Relaxed point defects in Ca8Ta16O31 (Cm)

Each is one defect in a periodic cell, named by the atoms that it adds and removes. Nearby atoms may have rearranged, and its site needn't be the most stable one. Unless it was free, the lattice is the bulk crystal's, which may come from another functional.

O in place of one Ca atom (Ca15O63Ta32, charge -2), loosely relaxed in r2SCAN:
110
Lattice="10.0637 0 0.0005 0 11.6274 0 0.0006 0 11.9421" pbc="T T T"
Ca 0.976 5.812 0.029
Ca 6.024 5.812 0.037
Ca 0.981 11.626 0.028
Ca 5.991 11.626 0.025
O 2.581 -0.001 1.633
O 0.049 1.485 1.611
O 5.071 1.474 1.61
O 0.041 4.339 1.628
O 5.082 4.338 1.617
O 2.561 5.812 1.646
O 0.042 7.286 1.629
O 5.082 7.287 1.617
O 0.05 10.139 1.611
O 5.071 10.151 1.61
O 7.609 11.626 1.624
O 2.583 2.917 1.674
O 7.63 2.921 1.681
O 7.601 5.812 1.668
O 2.585 8.709 1.674
O 7.629 8.703 1.681
Ta 6.773 1.452 2.946
Ta 4.238 5.813 2.93
Ta 9.272 5.811 2.948
Ta 6.774 10.171 2.947
Ta 9.273 11.625 2.916
Ta 4.232 -0.001 2.968
Ta 1.753 1.439 2.959
Ta 4.242 2.901 2.993
Ta 9.27 2.903 3.017
Ta 1.742 4.359 2.97
Ta 6.771 4.355 2.984
Ta 1.743 7.265 2.971
Ta 6.77 7.268 2.984
Ta 4.244 8.723 2.994
Ta 9.269 8.722 3.017
Ta 1.754 10.185 2.96
O 2.56 -0.001 4.205
O 5.103 1.449 4.233
O 5.103 10.177 4.232
O 7.626 11.626 4.235
O 0.047 1.42 4.308
O 2.57 2.911 4.27
O 7.581 2.893 4.295
O 0.052 4.38 4.333
O 5.076 4.372 4.317
O 2.595 5.812 4.258
O 7.621 5.812 4.277
O 0.052 7.244 4.332
O 5.077 7.253 4.317
O 2.571 8.713 4.27
O 7.581 8.731 4.295
O 0.048 10.204 4.308
Ca 5.909 2.722 5.923
Ca 1.026 2.847 5.907
Ca 1.028 8.777 5.907
Ca 5.912 8.908 5.924
Ca 4.119 5.814 5.998
Ca 9.105 5.812 6.017
Ca 9.113 11.625 5.997
O 10.04 1.475 7.595
O 5.015 4.338 7.597
O 10.036 4.32 7.586
O 2.497 5.811 7.611
O 5.016 7.287 7.599
O 10.037 7.305 7.586
O 10.042 10.148 7.594
O 7.525 11.624 7.617
O 2.481 0 7.666
O 5.023 1.501 7.669
O 2.467 2.921 7.66
O 7.496 2.907 7.66
O 2.469 8.702 7.66
O 7.495 8.717 7.66
O 5.023 10.123 7.673
Ta 5.838 0.002 8.889
Ta 3.315 1.449 8.919
Ta 8.343 1.451 8.945
Ta 3.323 4.36 8.942
Ta 8.345 4.366 8.934
Ta 0.813 5.813 8.886
Ta 5.862 5.812 8.897
Ta 3.321 7.263 8.943
Ta 8.346 7.261 8.936
Ta 3.31 10.177 8.919
Ta 8.346 10.173 8.946
Ta 0.829 11.624 8.903
Ta 0.819 2.899 8.981
Ta 5.852 2.914 8.992
Ta 0.821 8.724 8.981
Ta 5.852 8.708 8.995
O 2.473 0 10.227
O 2.462 5.81 10.222
O 7.51 5.813 10.24
O 7.488 11.625 10.225
O 5.006 1.427 10.291
O 10.04 1.426 10.295
O 2.489 2.908 10.261
O 7.524 2.914 10.273
O 5.021 4.396 10.3
O 10.045 4.395 10.286
O 5.019 7.225 10.301
O 10.046 7.228 10.287
O 2.49 8.715 10.262
O 7.525 8.71 10.274
O 5.006 10.199 10.288
O 10.041 10.195 10.296
Ca 4.077 2.902 11.871
Ca 9.12 2.908 11.878
Ca 4.079 8.722 11.87
Ca 9.12 8.714 11.879

O in place of one Ca atom (Ca15O63Ta32, charge -4), loosely relaxed in r2SCAN:
110
Lattice="10.0637 0 0.0005 0 11.6274 0 0.0006 0 11.9421" pbc="T T T"
Ca 3.015 1.507 0.046
Ca 5.917 5.674 0.005
Ca 0.987 5.788 0.01
O 5.064 1.45 1.645
O 0.043 7.293 1.629
O 5.069 7.297 1.614
O 5.091 10.18 1.63
O 7.603 0.024 1.673
O 2.541 2.92 1.73
O 7.62 2.921 1.725
O 0.038 4.345 1.652
O 5.084 4.364 1.69
O 2.549 5.827 1.663
O 7.572 5.818 1.655
O 2.595 8.733 1.685
O 7.618 8.736 1.703
O 0.015 10.121 1.724
O 2.625 0.028 1.765
O 0.009 1.567 1.795
Ta 4.233 5.826 2.937
Ta 9.257 5.829 2.943
Ta 4.257 0.009 2.991
Ta 9.284 0.014 2.953
Ta 1.725 1.464 3.036
Ta 6.771 1.463 3.002
Ta 4.236 2.921 2.991
Ta 1.732 4.376 2.998
Ta 6.756 4.378 2.991
Ta 1.734 7.287 2.975
Ta 6.76 7.277 2.966
Ta 4.241 8.736 3.007
Ta 9.269 8.73 3.038
Ta 1.732 10.19 2.966
Ta 6.783 10.19 2.99
Ta 9.255 2.934 3.079
O 7.643 0.007 4.282
O 5.079 1.453 4.342
O 2.587 2.937 4.314
O 7.573 2.937 4.325
O 5.059 4.402 4.325
O 2.583 5.84 4.267
O 7.598 5.839 4.277
O 0.041 7.241 4.333
O 5.068 7.252 4.319
O 2.569 8.733 4.284
O 7.588 8.716 4.299
O 0.059 10.201 4.322
O 5.095 10.194 4.343
O 2.59 11.619 4.307
O 0.042 1.444 4.359
O 0.037 4.438 4.354
Ca 0.96 2.947 5.919
Ca 5.985 2.936 5.921
Ca 0.97 8.725 5.922
Ca 6.02 8.708 5.916
Ca 4.066 5.822 6.014
Ca 9.079 5.84 6.024
Ca 4.101 11.623 6.044
Ca 9.269 0.005 6.105
O 9.908 1.719 7.425
O 5.052 1.516 7.531
O 9.941 9.948 7.464
O 5.057 10.114 7.532
O 2.477 2.915 7.622
O 7.464 2.984 7.622
O 4.999 4.357 7.578
O 10.025 4.396 7.559
O 2.49 5.813 7.607
O 5.012 7.288 7.572
O 10.038 7.268 7.57
O 2.487 8.729 7.63
O 7.501 8.673 7.628
O 7.536 11.623 7.551
Ta 5.877 0.006 8.841
Ta 8.354 1.482 8.839
Ta 3.344 1.422 8.854
Ta 0.802 2.911 8.9
Ta 3.315 4.351 8.949
Ta 8.335 4.393 8.926
Ta 0.81 5.822 8.884
Ta 5.861 5.823 8.883
Ta 3.318 7.273 8.931
Ta 8.349 7.26 8.936
Ta 0.823 8.742 8.932
Ta 3.355 10.204 8.886
Ta 8.382 10.175 8.874
Ta 5.847 2.929 8.97
Ta 5.873 8.714 8.959
Ta 0.872 0.031 10.075
O 7.511 0.017 10.167
O 5.022 1.421 10.211
O 9.867 1.694 10.196
O 2.469 2.903 10.221
O 7.523 2.925 10.238
O 5.02 4.412 10.22
O 2.463 5.821 10.214
O 2.488 8.697 10.246
O 7.534 8.724 10.245
O 10.037 4.402 10.268
O 7.486 5.824 10.254
O 5.014 7.248 10.288
O 10.046 7.231 10.278
O 9.925 9.984 10.292
O 5.069 10.202 10.252
O 2.88 11.622 10.284
O 1.019 0.329 11.833
Ca 4.07 8.78 11.843
Ca 6.09 0.078 11.924
Ca 9.144 2.829 11.934
Ca 9.134 8.737 11.922

O in place of one Ca atom (Ca15O63Ta32, charge +1, atomic moments summing to 0.7 μB), loosely relaxed in r2SCAN:
110
Lattice="10.0637 0 0.0005 0 11.6274 0 0.0006 0 11.9421" pbc="T T T"
Ca 5.997 5.817 0.016
Ca 5.859 11.62 0.05
O 10.028 1.491 1.578
O 5.118 1.588 1.628
O 2.565 2.919 1.642
O 0.01 4.367 1.596
O 5.037 4.366 1.631
O 2.546 5.866 1.64
O 0.041 7.32 1.618
O 0.007 10.182 1.605
O 7.445 0.01 1.655
O 2.405 0.057 1.696
O 7.575 2.948 1.682
O 7.561 5.835 1.664
O 5.049 7.321 1.655
O 7.608 8.717 1.709
O 2.609 8.826 1.738
O 5.152 10.085 1.695
Ta 9.181 0.02 2.875
Ta 1.639 1.483 2.905
Ta 6.703 1.548 2.912
Ta 1.711 4.391 2.931
Ta 4.206 5.847 2.925
Ta 9.251 5.839 2.918
Ta 4.203 2.914 2.974
Ta 9.229 2.945 2.972
Ta 6.724 4.4 2.973
Ta 1.731 7.316 2.968
Ta 6.741 7.264 2.982
Ta 9.275 8.742 2.995
Ta 6.742 10.1 2.959
Ta 1.719 10.268 2.996
Ta 4.228 8.801 3.071
O 7.484 0.034 4.164
O 9.992 1.466 4.242
O 2.52 2.914 4.22
O 7.535 2.909 4.24
O 2.558 5.83 4.23
O 0.023 4.399 4.282
O 5.023 4.381 4.297
O 7.603 5.826 4.269
O 5.049 7.247 4.32
O 0.03 7.257 4.295
O 2.52 8.735 4.323
O 7.599 8.727 4.264
O 10.038 10.235 4.279
O 2.164 0.162 4.434
O 4.967 1.368 4.389
O 5.179 10.11 4.532
Ta 3.902 11.501 5.115
Ca 9.055 -0.001 5.943
Ca 0.969 2.877 5.86
Ca 5.991 2.904 5.937
Ca 0.943 8.726 5.902
Ca 4.064 5.81 5.99
Ca 9.121 5.8 6.007
Ca 6.092 8.597 5.982
O 3.04 11.49 6.945
O 0.001 1.437 7.524
O 10.056 10.137 7.544
O 5.143 1.489 7.572
O 2.516 2.914 7.558
O 7.549 2.893 7.648
O 0 4.302 7.558
O 5.055 4.331 7.577
O 2.524 5.788 7.615
O 5.056 7.24 7.605
O 10.061 7.276 7.582
O 2.514 8.636 7.589
O 5.162 10.051 7.591
O 7.58 11.592 7.616
O 7.571 8.674 7.692
Ta 3.4 1.413 8.743
Ta 3.405 10.141 8.759
Ta 0.842 11.598 8.794
Ta 8.389 1.426 8.921
Ta 0.868 2.867 8.909
Ta 3.349 4.327 8.9
Ta 8.389 4.341 8.926
Ta 0.847 5.784 8.87
Ta 5.899 5.782 8.895
Ta 3.351 7.237 8.925
Ta 0.871 8.703 8.936
Ta 8.394 10.148 8.943
Ta 5.905 11.595 8.851
Ta 5.901 2.886 8.96
Ta 8.394 7.227 8.954
Ta 5.906 8.68 8.993
O 2.537 11.599 10.045
O 2.548 2.817 10.144
O 0.057 1.4 10.227
O 5.015 1.384 10.202
O 7.562 2.876 10.236
O 2.492 5.772 10.192
O 7.541 5.774 10.243
O 2.55 8.742 10.18
O 0.064 10.186 10.243
O 5.021 10.189 10.225
O 7.528 11.607 10.22
O 0.038 4.349 10.25
O 5.039 4.347 10.265
O 0.037 7.221 10.271
O 5.034 7.222 10.288
O 7.571 8.696 10.271
Ca 4.078 2.863 11.832
Ca 9.129 2.896 11.832
Ca 0.984 5.813 11.939
Ca 9.149 8.736 11.863
Ca 4.085 8.752 11.891
Ca 1.058 11.617 11.883

O in place of one Ca atom (Ca15O63Ta32, charge +3, atomic moments summing to 0.7 μB), loosely relaxed in r2SCAN:
110
Lattice="10.0637 0 0.0005 0 11.6274 0 0.0006 0 11.9421" pbc="T T T"
Ca 5.876 11.624 0.038
O 0.043 1.446 1.647
O 0.068 4.306 1.608
O 5.088 4.326 1.648
O 2.573 5.796 1.629
O 7.602 5.809 1.649
O 0.059 7.294 1.61
O 5.08 7.292 1.636
O 0.036 10.158 1.626
O 2.456 0.025 1.745
O 7.46 0.006 1.68
O 5.15 1.578 1.7
O 2.659 2.794 1.718
O 7.629 2.899 1.71
O 7.62 8.716 1.71
O 2.62 8.777 1.695
O 5.159 10.065 1.678
Ta 1.771 4.319 2.934
Ta 4.239 5.817 2.905
Ta 9.293 5.804 2.907
Ta 1.757 7.271 2.938
Ta 9.213 11.609 2.906
Ta 1.685 1.373 2.986
Ta 6.757 1.525 2.967
Ta 4.3 2.915 3.024
Ta 9.289 2.91 2.994
Ta 6.79 4.38 2.967
Ta 6.775 7.244 2.967
Ta 4.254 8.734 3.024
Ta 9.288 8.708 2.992
Ta 6.738 10.089 2.96
Ta 1.726 10.19 2.987
O 2.603 2.82 4.233
O 2.586 5.792 4.201
O 7.507 11.625 4.184
O 0.021 1.402 4.275
O 7.613 2.901 4.258
O 0.081 4.372 4.276
O 5.075 4.391 4.28
O 7.643 5.809 4.25
O 0.067 7.228 4.275
O 5.064 7.225 4.289
O 2.565 8.725 4.265
O 7.6 8.718 4.253
O 0.017 10.196 4.285
O 2.642 0.017 4.491
O 5.032 1.413 4.526
O 5.027 10.245 4.54
Ta 4.162 0.004 5.677
Ca 0.982 2.895 5.891
Ca 6.062 3.007 5.922
Ca 6.044 8.619 5.913
Ca 0.965 8.714 5.891
Ca 4.038 5.818 5.987
Ca 9.133 5.807 6.005
Ca 9.075 11.614 5.97
O 4.979 1.369 7.331
O 4.974 10.258 7.331
O 2.69 11.625 7.281
O 10.032 1.475 7.536
O 10.031 10.143 7.54
O 2.47 2.938 7.588
O 7.52 2.909 7.637
O 5.02 4.345 7.559
O 10.032 4.317 7.57
O 2.483 5.81 7.596
O 5.019 7.275 7.562
O 10.03 7.299 7.571
O 2.467 8.681 7.591
O 7.516 8.71 7.633
O 7.54 11.624 7.579
Ta 3.333 1.449 8.785
Ta 3.332 10.171 8.785
Ta 0.824 11.623 8.791
Ta 5.852 11.624 8.795
Ta 8.35 1.445 8.905
Ta 0.825 2.896 8.931
Ta 5.856 2.906 8.921
Ta 3.318 4.357 8.897
Ta 8.351 4.356 8.92
Ta 0.81 5.809 8.864
Ta 5.859 5.809 8.862
Ta 3.318 7.264 8.899
Ta 8.35 7.263 8.918
Ta 0.824 8.723 8.932
Ta 5.854 8.714 8.919
Ta 8.349 10.172 8.905
O 2.5 11.623 10.066
O 0.011 1.404 10.226
O 4.986 1.404 10.178
O 2.519 2.865 10.174
O 7.504 2.886 10.228
O 5.019 4.363 10.242
O 2.469 5.809 10.177
O 7.497 5.809 10.202
O 5.02 7.257 10.241
O 7.502 8.731 10.226
O 2.52 8.755 10.174
O 0.01 10.211 10.223
O 4.986 10.215 10.175
O 7.468 11.623 10.17
O 10.052 4.376 10.253
O 10.051 7.24 10.252
Ca 4.09 2.865 11.833
Ca 9.11 2.878 11.825
Ca 9.107 8.735 11.829
Ca 4.095 8.751 11.845
Ca 0.981 5.811 11.923
Ca 6.013 5.814 11.931
Ca 1.064 11.61 11.895

O in place of one Ca atom (Ca15O63Ta32, charge -3, atomic moments summing to 0.7 μB), loosely relaxed in r2SCAN:
110
Lattice="10.0637 0 0.0005 0 11.6274 0 0.0006 0 11.9421" pbc="T T T"
Ca 5.917 5.673 0.015
Ca 0.984 5.787 0.021
Ca 3.055 1.528 0.064
O 5.067 1.449 1.638
O 0.042 7.296 1.63
O 5.069 7.297 1.615
O 5.092 10.179 1.627
O 7.606 0.023 1.668
O 2.541 2.924 1.733
O 7.624 2.922 1.72
O 0.038 4.342 1.651
O 5.084 4.364 1.691
O 2.548 5.828 1.664
O 7.574 5.819 1.657
O 2.593 8.734 1.688
O 7.62 8.735 1.702
O 0.018 10.123 1.723
O 2.625 0.031 1.762
O 0.015 1.563 1.791
Ta 9.284 0.015 2.948
Ta 4.231 5.826 2.936
Ta 9.258 5.829 2.944
Ta 4.259 0.008 2.987
Ta 1.726 1.464 3.036
Ta 6.774 1.464 2.997
Ta 4.238 2.922 2.991
Ta 1.73 4.378 3.001
Ta 6.756 4.378 2.991
Ta 1.734 7.286 2.977
Ta 6.76 7.277 2.967
Ta 4.239 8.736 3.008
Ta 9.268 8.73 3.039
Ta 1.735 10.194 2.967
Ta 6.783 10.19 2.988
Ta 9.257 2.933 3.078
O 7.641 0.007 4.279
O 5.08 1.451 4.338
O 2.586 2.937 4.318
O 7.574 2.935 4.325
O 5.057 4.404 4.325
O 2.581 5.841 4.268
O 7.601 5.838 4.279
O 0.042 7.244 4.339
O 5.066 7.25 4.319
O 2.567 8.735 4.289
O 7.587 8.717 4.301
O 0.057 10.204 4.326
O 5.095 10.196 4.342
O 2.592 11.621 4.307
O 0.041 1.442 4.363
O 0.037 4.435 4.359
Ca 0.961 2.934 5.917
Ca 5.974 2.938 5.906
Ca 0.971 8.739 5.921
Ca 6.009 8.704 5.903
Ca 4.058 5.822 6.007
Ca 9.091 5.841 6.018
Ca 4.1 11.623 6.03
Ca 9.249 0.003 6.065
O 5.048 1.513 7.532
O 9.918 1.661 7.475
O 9.953 10.009 7.528
O 5.051 10.114 7.534
O 7.552 11.621 7.548
O 2.471 2.907 7.633
O 7.457 2.992 7.619
O 4.993 4.36 7.58
O 10.028 4.379 7.566
O 2.485 5.814 7.614
O 5.003 7.285 7.575
O 10.04 7.285 7.58
O 2.477 8.741 7.643
O 7.496 8.667 7.629
Ta 5.879 0.003 8.831
Ta 8.325 1.525 8.817
Ta 3.354 1.427 8.86
Ta 0.802 2.903 8.911
Ta 8.334 4.398 8.929
Ta 0.808 5.82 8.888
Ta 5.851 5.822 8.884
Ta 3.311 7.273 8.935
Ta 8.346 7.251 8.938
Ta 0.823 8.745 8.949
Ta 8.354 10.13 8.862
Ta 3.363 10.2 8.891
Ta 5.834 2.936 8.966
Ta 3.311 4.354 8.952
Ta 5.861 8.706 8.955
Ta 0.93 0.032 10.08
O 7.536 0.018 10.137
O 5.032 1.418 10.204
O 9.835 1.649 10.162
O 2.471 2.899 10.227
O 7.517 2.921 10.224
O 5.016 4.412 10.218
O 2.459 5.821 10.215
O 7.525 8.724 10.234
O 5.072 10.201 10.242
O 10.037 4.388 10.265
O 7.483 5.821 10.25
O 5.01 7.247 10.283
O 10.045 7.24 10.276
O 2.49 8.706 10.251
O 9.892 10.022 10.264
O 2.904 11.623 10.285
O 1.045 0.338 11.823
Ca 6.103 0.073 11.925
Ca 9.154 2.806 11.94
Ca 4.073 8.775 11.859
Ca 9.139 8.753 11.933

O in place of one Ta atom (Ca16O63Ta31, charge +1), loosely relaxed in r2SCAN:
110
Lattice="10.0637 0 0.0005 0 11.6274 0 0.0006 0 11.9421" pbc="T T T"
Ca 6.028 0.023 0.067
Ca 0.981 5.825 0.064
Ca 5.979 5.787 0.066
Ca 0.989 11.616 0.071
O 0.048 1.491 1.646
O 5.08 1.481 1.648
O 0.045 4.349 1.64
O 5.071 4.337 1.637
O 5.075 7.312 1.645
O 2.572 0.011 1.681
O 7.603 0.009 1.682
O 2.586 2.916 1.702
O 7.63 2.918 1.703
O 2.564 5.833 1.669
O 7.59 5.832 1.67
O 0.042 7.311 1.652
O 2.59 8.737 1.715
O 7.613 8.738 1.729
O 0.041 10.153 1.657
O 5.079 10.164 1.657
Ta 4.239 5.824 2.945
Ta 4.241 0.016 2.97
Ta 9.274 0.014 2.957
Ta 1.745 1.467 2.993
Ta 6.777 1.467 2.993
Ta 4.24 2.918 3.018
Ta 9.275 2.922 3.033
Ta 1.742 4.373 2.986
Ta 6.769 4.37 2.984
Ta 9.267 5.828 2.95
Ta 1.739 7.281 2.995
Ta 6.766 7.28 3
Ta 4.239 8.738 3.043
Ta 9.265 8.734 3.049
Ta 1.742 10.189 3.001
Ta 6.769 10.191 3.01
O 2.585 0.02 4.283
O 7.629 0.02 4.287
O 0.05 1.445 4.34
O 5.081 1.456 4.336
O 2.573 2.923 4.305
O 7.605 2.923 4.307
O 0.045 4.41 4.339
O 5.077 4.397 4.331
O 2.588 5.824 4.271
O 7.612 5.821 4.278
O 0.044 7.249 4.348
O 5.071 7.249 4.345
O 2.566 8.729 4.318
O 7.589 8.731 4.33
O 0.046 10.217 4.35
O 5.069 10.225 4.353
Ca 0.99 2.941 5.915
Ca 6.033 2.915 5.92
Ca 0.981 8.744 5.922
Ca 5.972 8.766 5.924
Ca 9.142 0.028 6.011
Ca 4.072 5.8 6.004
Ca 9.081 5.843 6.006
Ca 4.005 0.155 6.099
O 5.208 1.486 7.624
O 9.993 4.366 7.627
O 4.992 7.297 7.624
O 9.983 7.326 7.612
O 10.01 10.137 7.644
O 2.409 11.455 7.645
O 7.581 0.014 7.673
O 0.098 1.481 7.662
O 7.56 2.923 7.699
O 2.382 3.076 7.689
O 4.962 4.261 7.668
O 2.465 5.856 7.652
O 2.443 8.699 7.711
O 7.461 8.733 7.694
O 4.96 10.262 7.677
Ta 5.944 0.082 8.921
Ta 5.823 5.796 8.909
Ta 0.76 5.862 8.907
Ta 0.858 11.536 8.925
Ta 8.448 1.463 8.969
Ta 5.941 2.855 8.997
Ta 0.854 3.02 9.008
Ta 3.21 4.409 8.958
Ta 8.33 4.4 8.953
Ta 3.312 7.274 8.962
Ta 8.292 7.273 8.964
Ta 0.77 8.703 9.013
Ta 5.81 8.753 9.002
Ta 3.216 10.147 8.969
Ta 8.337 10.166 8.974
O 7.551 0.014 10.236
O 4.968 4.29 10.244
O 2.438 5.857 10.213
O 2.385 11.482 10.237
O 0.097 1.449 10.273
O 5.205 1.441 10.292
O 7.572 2.92 10.257
O 2.405 3.104 10.285
O 10.01 4.435 10.283
O 7.453 5.815 10.251
O 4.997 7.244 10.298
O 9.993 7.24 10.315
O 2.473 8.696 10.269
O 7.473 8.731 10.29
O 10.007 10.185 10.306
O 4.961 10.296 10.254
Ca 4.007 2.776 11.825
Ca 9.141 2.912 11.918
Ca 9.075 8.718 11.929
Ca 4.084 8.751 11.922

O in place of one Ta atom (Ca16O63Ta31, charge -1, atomic moments summing to 1.4 μB), loosely relaxed in r2SCAN:
110
Lattice="10.0637 0 0.0005 0 11.6274 0 0.0006 0 11.9421" pbc="T T T"
Ca 6.026 0.02 0.041
Ca 0.995 5.803 0.04
Ca 5.985 5.784 0.048
Ca 0.989 11.62 0.042
O 0.049 4.344 1.644
O 5.079 4.337 1.645
O 5.083 7.304 1.648
O 2.573 0.006 1.685
O 7.604 0.004 1.684
O 0.05 1.486 1.651
O 5.082 1.473 1.656
O 2.591 2.909 1.705
O 7.633 2.913 1.707
O 2.568 5.826 1.673
O 7.596 5.826 1.674
O 0.05 7.301 1.651
O 2.595 8.731 1.715
O 7.624 8.731 1.724
O 0.049 10.151 1.657
O 5.083 10.159 1.661
Ta 4.244 5.82 2.948
Ta 4.246 0.009 2.974
Ta 9.278 0.008 2.958
Ta 1.747 1.462 2.995
Ta 6.778 1.462 2.995
Ta 4.245 2.913 3.017
Ta 9.278 2.916 3.034
Ta 1.745 4.366 2.988
Ta 6.775 4.366 2.988
Ta 9.274 5.822 2.955
Ta 1.744 7.276 2.995
Ta 6.774 7.275 2.999
Ta 4.245 8.731 3.04
Ta 9.275 8.728 3.045
Ta 1.747 10.183 3.001
Ta 6.775 10.183 3.007
O 2.591 0.014 4.284
O 7.632 0.012 4.285
O 0.051 1.439 4.339
O 5.084 1.452 4.333
O 2.574 2.918 4.305
O 7.606 2.918 4.309
O 0.05 4.401 4.341
O 5.081 4.391 4.328
O 2.594 5.819 4.272
O 7.621 5.818 4.284
O 0.053 7.247 4.349
O 5.08 7.246 4.343
O 2.57 8.724 4.317
O 7.596 8.726 4.326
O 0.051 10.21 4.348
O 5.08 10.212 4.346
Ca 0.99 2.927 5.948
Ca 6.031 2.912 5.95
Ca 0.993 8.751 5.946
Ca 5.98 8.759 5.943
Ca 9.133 0.02 6.041
Ca 4.075 5.8 6.027
Ca 9.096 5.834 6.032
Ca 4.004 0.157 6.145
O 0.033 1.483 7.635
O 5.193 1.491 7.601
O 4.995 4.315 7.627
O 10.002 4.351 7.616
O 2.477 5.844 7.642
O 5 7.298 7.616
O 10.008 7.321 7.607
O 10.015 10.138 7.635
O 4.99 10.199 7.633
O 2.397 11.464 7.628
O 7.555 0.005 7.663
O 7.537 2.926 7.695
O 2.392 3.043 7.683
O 2.458 8.707 7.701
O 7.484 8.73 7.685
Ta 5.873 0.06 8.923
Ta 0.784 5.84 8.907
Ta 5.844 5.804 8.91
Ta 0.864 11.585 8.926
Ta 8.399 1.463 8.97
Ta 5.872 2.871 9
Ta 0.864 2.966 9.009
Ta 3.259 4.357 8.958
Ta 8.334 4.387 8.957
Ta 3.311 7.273 8.962
Ta 8.316 7.268 8.963
Ta 0.795 8.716 9.013
Ta 5.831 8.741 9.002
Ta 3.263 10.195 8.97
Ta 8.337 10.177 8.974
O 7.527 0.005 10.241
O 2.454 5.846 10.22
O 2.394 11.504 10.246
O 0.034 1.442 10.303
O 5.187 1.437 10.321
O 7.547 2.928 10.273
O 2.393 3.095 10.309
O 4.996 4.356 10.289
O 10.013 4.427 10.297
O 7.478 5.821 10.261
O 5.008 7.243 10.306
O 10.019 7.235 10.318
O 2.485 8.703 10.281
O 7.492 8.725 10.296
O 4.996 10.239 10.297
O 10.013 10.189 10.316
Ca 4.007 2.771 11.786
Ca 9.134 2.912 11.892
Ca 4.085 8.747 11.897
Ca 9.095 8.713 11.906

O in place of one Ta atom (Ca16O63Ta31, charge -3), loosely relaxed in r2SCAN:
110
Lattice="10.0637 0 0.0005 0 11.6274 0 0.0006 0 11.9421" pbc="T T T"
Ca 0.983 0.005 0.009
Ca 6.02 0.023 0.012
Ca 0.998 5.796 0.02
Ca 5.982 5.788 0.029
O 0.048 4.35 1.649
O 5.082 4.348 1.65
O 2.57 0.01 1.684
O 7.6 0.008 1.682
O 0.049 1.489 1.652
O 5.081 1.474 1.658
O 2.589 2.912 1.702
O 7.63 2.919 1.708
O 2.565 5.83 1.675
O 7.595 5.828 1.676
O 0.049 7.301 1.651
O 5.082 7.306 1.65
O 2.592 8.734 1.715
O 7.624 8.733 1.719
O 0.048 10.156 1.656
O 5.08 10.164 1.665
Ta 4.244 0.013 2.976
Ta 9.276 0.012 2.957
Ta 1.745 1.464 2.993
Ta 6.775 1.464 2.993
Ta 4.243 2.917 3.011
Ta 9.276 2.918 3.032
Ta 1.744 4.368 2.989
Ta 6.772 4.37 2.989
Ta 4.243 5.822 2.951
Ta 9.274 5.825 2.958
Ta 1.742 7.279 2.995
Ta 6.773 7.277 2.998
Ta 4.242 8.734 3.037
Ta 9.274 8.731 3.04
Ta 1.745 10.188 2.999
Ta 6.773 10.188 3.003
O 2.589 0.018 4.282
O 7.631 0.014 4.281
O 0.049 1.441 4.334
O 5.081 1.459 4.327
O 2.57 2.92 4.301
O 7.6 2.92 4.306
O 0.05 4.401 4.339
O 5.078 4.393 4.323
O 2.592 5.822 4.271
O 7.622 5.823 4.286
O 0.051 7.253 4.348
O 5.079 7.251 4.34
O 2.566 8.728 4.313
O 7.595 8.73 4.321
O 0.05 10.211 4.342
O 5.081 10.211 4.34
Ca 0.984 2.923 5.978
Ca 6.025 2.919 5.977
Ca 0.994 8.762 5.965
Ca 5.978 8.759 5.959
Ca 9.126 0.019 6.063
Ca 4.069 5.804 6.053
Ca 9.093 5.834 6.058
Ca 3.996 0.169 6.191
O 7.536 -0.001 7.647
O 5.175 1.501 7.581
O 10.042 1.495 7.607
O 5.006 4.344 7.605
O 10 4.352 7.598
O 2.473 5.853 7.626
O 4.996 7.306 7.609
O 10.018 7.325 7.6
O 10.009 10.139 7.615
O 5.002 10.162 7.601
O 2.381 11.483 7.616
O 7.526 2.937 7.679
O 2.396 3.023 7.676
O 2.46 8.712 7.687
O 7.491 8.733 7.677
Ta 0.854 0.007 8.925
Ta 5.822 0.049 8.921
Ta 0.795 5.83 8.908
Ta 5.842 5.811 8.911
Ta 8.357 1.469 8.967
Ta 0.853 2.929 9.006
Ta 5.826 2.893 9
Ta 3.283 4.332 8.955
Ta 8.334 4.379 8.96
Ta 3.303 7.28 8.962
Ta 8.328 7.273 8.961
Ta 0.807 8.736 9.012
Ta 5.833 8.743 9.001
Ta 3.285 10.234 8.971
Ta 8.336 10.189 8.97
O 7.514 0.001 10.247
O 2.456 5.853 10.233
O 2.399 11.542 10.248
O 5.168 1.433 10.338
O 10.044 1.441 10.326
O 7.53 2.938 10.291
O 2.372 3.091 10.321
O 5.003 4.403 10.315
O 10.006 4.434 10.316
O 7.488 5.831 10.264
O 10.027 7.24 10.323
O 5.008 7.252 10.317
O 2.48 8.708 10.299
O 7.497 8.727 10.3
O 5.011 10.215 10.323
O 10.01 10.2 10.331
Ca 3.991 2.759 11.73
Ca 9.128 2.919 11.866
Ca 9.102 8.719 11.884
Ca 4.078 8.754 11.873
